Relaxed structures: BaBr2

Films of BaBr2 with (10-10) faces were cut to different thicknesses. Each has the bulk's composition, and bare surfaces. The in-plane lattice was held at the bulk's, and all atoms relaxed.

BaBr2 (P-62m), relaxed in r2SCAN (VASP):
{"group": "P-62m", "cell": {"a": 8.539, "c": 4.879}, "sites": [["Ba", "1a", 0, 0, 0], ["Ba", "2d", "1/3", "2/3", 0.5], ["Br", "3f", 0, 0.4093, 0], ["Br", "3g", 0, 0.7434, 0.5]]}

BaBr2 (P-62m), relaxed in PBEsol (GPAW):
{"group": "P-62m", "cell": {"a": 8.428, "c": 4.806}, "sites": [["Ba", "1a", 0, 0, 0], ["Ba", "2d", "1/3", "2/3", 0.5], ["Br", "3f", 0, 0.4092, 0], ["Br", "3g", 0, 0.7436, 0.5]]}

BaBr2 (P-62m), relaxed in HSE06 (VASP):
{"group": "P-62m", "cell": {"a": 8.535, "c": 4.899}, "sites": [["Ba", "1a", 0, 0, 0], ["Ba", "2d", "1/3", "2/3", 0.5], ["Br", "3f", 0, 0.4092, 0], ["Br", "3g", 0, 0.7433, 0.5]]}

The (10-10) surface of BaBr2 (P-62m), 7.3 Å film, relaxed in r2SCAN (VASP):
9
Lattice="8.5389 0 0 0 4.8789 0 0 0 18.9732" pbc="T T F"
Br 6.932 0 5.878
Ba 8.341 2.439 7.164
Br 2.973 2.439 7.392
Br 0.538 0 9.487
Ba 3.831 0 9.487
Br 6.104 2.439 9.487
Br 2.973 2.439 11.582
Ba 8.341 2.439 11.81
Br 6.932 0 13.095

The (10-10) surface of BaBr2 (P-62m), 7.3 Å film, relaxed in PBEsol (GPAW):
9
Lattice="8.4283 0 0 0 4.806 0 0 0 18.9732" pbc="T T F"
Br 6.87 0 5.853
Ba 8.23 2.403 7.185
Br 2.937 2.403 7.415
Br 0.508 0 9.487
Ba 3.759 0 9.487
Br 6.013 2.403 9.487
Br 2.937 2.403 11.558
Ba 8.23 2.403 11.788
Br 6.87 0 13.12

The (10-10) surface of BaBr2 (P-62m), 7.3 Å film, relaxed in HSE06 (VASP):
9
Lattice="8.5345 0 0 0 4.8992 0 0 0 18.9732" pbc="T T F"
Br 7.159 0 5.656
Ba 8.291 2.45 7.138
Br 2.915 2.45 7.403
Br 0.456 0 9.487
Ba 3.719 0 9.487
Br 6.036 2.45 9.487
Br 2.915 2.45 11.57
Ba 8.291 2.45 11.835
Br 7.159 0 13.317

The (10-10) surface of BaBr2 (P-62m), 14.6 Å film, relaxed in r2SCAN (VASP):
18
Lattice="8.5389 0 0 0 4.8789 0 0 0 26.2725" pbc="T T F"
Br 6.688 0 6.387
Br 3.111 2.439 7.171
Ba 8.47 2.439 7.327
Ba 4.159 0 9.176
Br 0.728 0 9.553
Br 6.321 2.439 9.599
Br 3.077 2.439 11.19
Ba 8.479 2.439 12.059
Br 5.932 0 12.51
Br 1.663 0 13.763
Ba 4.209 2.439 14.213
Br 7.346 2.439 15.083
Br 4.997 0 16.72
Br 2.051 2.439 16.673
Ba 8.428 0 17.097
Ba 4.2 2.439 18.946
Br 7.381 2.439 19.102
Br 2.419 0 19.886

The (10-10) surface of BaBr2 (P-62m), 14.6 Å film, relaxed in PBEsol (GPAW):
18
Lattice="8.4283 0 0 0 4.806 0 0 0 26.2725" pbc="T T F"
Br 6.559 0 6.51
Br 3.077 2.403 7.225
Ba 8.36 2.403 7.419
Ba 4.111 0 9.208
Br 0.724 0 9.606
Br 6.241 2.403 9.674
Br 3.041 2.403 11.197
Ba 8.379 2.403 12.087
Br 5.866 0 12.521
Br 1.652 0 13.751
Ba 4.164 2.403 14.185
Br 7.255 2.403 15.076
Br 2.026 2.403 16.598
Br 4.938 0 16.667
Ba 8.325 0 17.064
Ba 4.146 2.403 18.854
Br 7.291 2.403 19.048
Br 2.344 0 19.763

The (10-10) surface of BaBr2 (P-62m), 21.9 Å film, relaxed in r2SCAN (VASP):
27
Lattice="8.5389 0 0 0 4.8789 0 0 0 33.5718" pbc="T T F"
Br 6.812 0 6.21
Br 3.152 2.439 7.171
Ba 8.513 2.439 7.217
Ba 4.158 0 9.204
Br 0.741 0 9.507
Br 6.335 2.439 9.475
Br 3.105 2.439 11.21
Ba 8.478 2.439 11.925
Br 5.936 0 12.43
Br 1.686 0 13.751
Ba 4.211 2.439 14.285
Br 7.376 2.439 14.914
Br 4.985 0 16.786
Ba 8.489 0 16.786
Br 2.144 2.439 16.786
Br 7.376 2.439 18.658
Ba 4.211 2.439 19.287
Br 1.686 0 19.82
Br 5.936 0 21.142
Ba 8.478 2.439 21.646
Br 3.105 2.439 22.361
Br 0.741 0 24.065
Br 6.335 2.439 24.096
Ba 4.158 0 24.368
Br 3.152 2.439 26.401
Ba 8.513 2.439 26.355
Br 6.812 0 27.361

The (10-10) surface of BaBr2 (P-62m), 21.9 Å film, relaxed in PBEsol (GPAW):
27
Lattice="8.4283 0 0 0 4.806 0 0 0 33.5718" pbc="T T F"
Br 6.669 0 6.402
Br 3.117 2.403 7.285
Ba 8.401 2.403 7.36
Ba 4.11 0 9.292
Br 0.737 0 9.607
Br 6.254 2.403 9.599
Br 3.07 2.403 11.276
Ba 8.377 2.403 11.999
Br 5.862 0 12.49
Br 1.669 0 13.791
Ba 4.162 2.403 14.315
Br 7.283 2.403 14.946
Br 4.925 0 16.786
Ba 8.386 0 16.786
Br 2.123 2.403 16.786
Br 7.283 2.403 18.626
Ba 4.162 2.403 19.257
Br 1.669 0 19.78
Br 5.862 0 21.082
Ba 8.377 2.403 21.573
Br 3.07 2.403 22.295
Br 0.737 0 23.964
Br 6.254 2.403 23.973
Ba 4.11 0 24.28
Ba 8.401 2.403 26.212
Br 3.117 2.403 26.287
Br 6.669 0 27.169
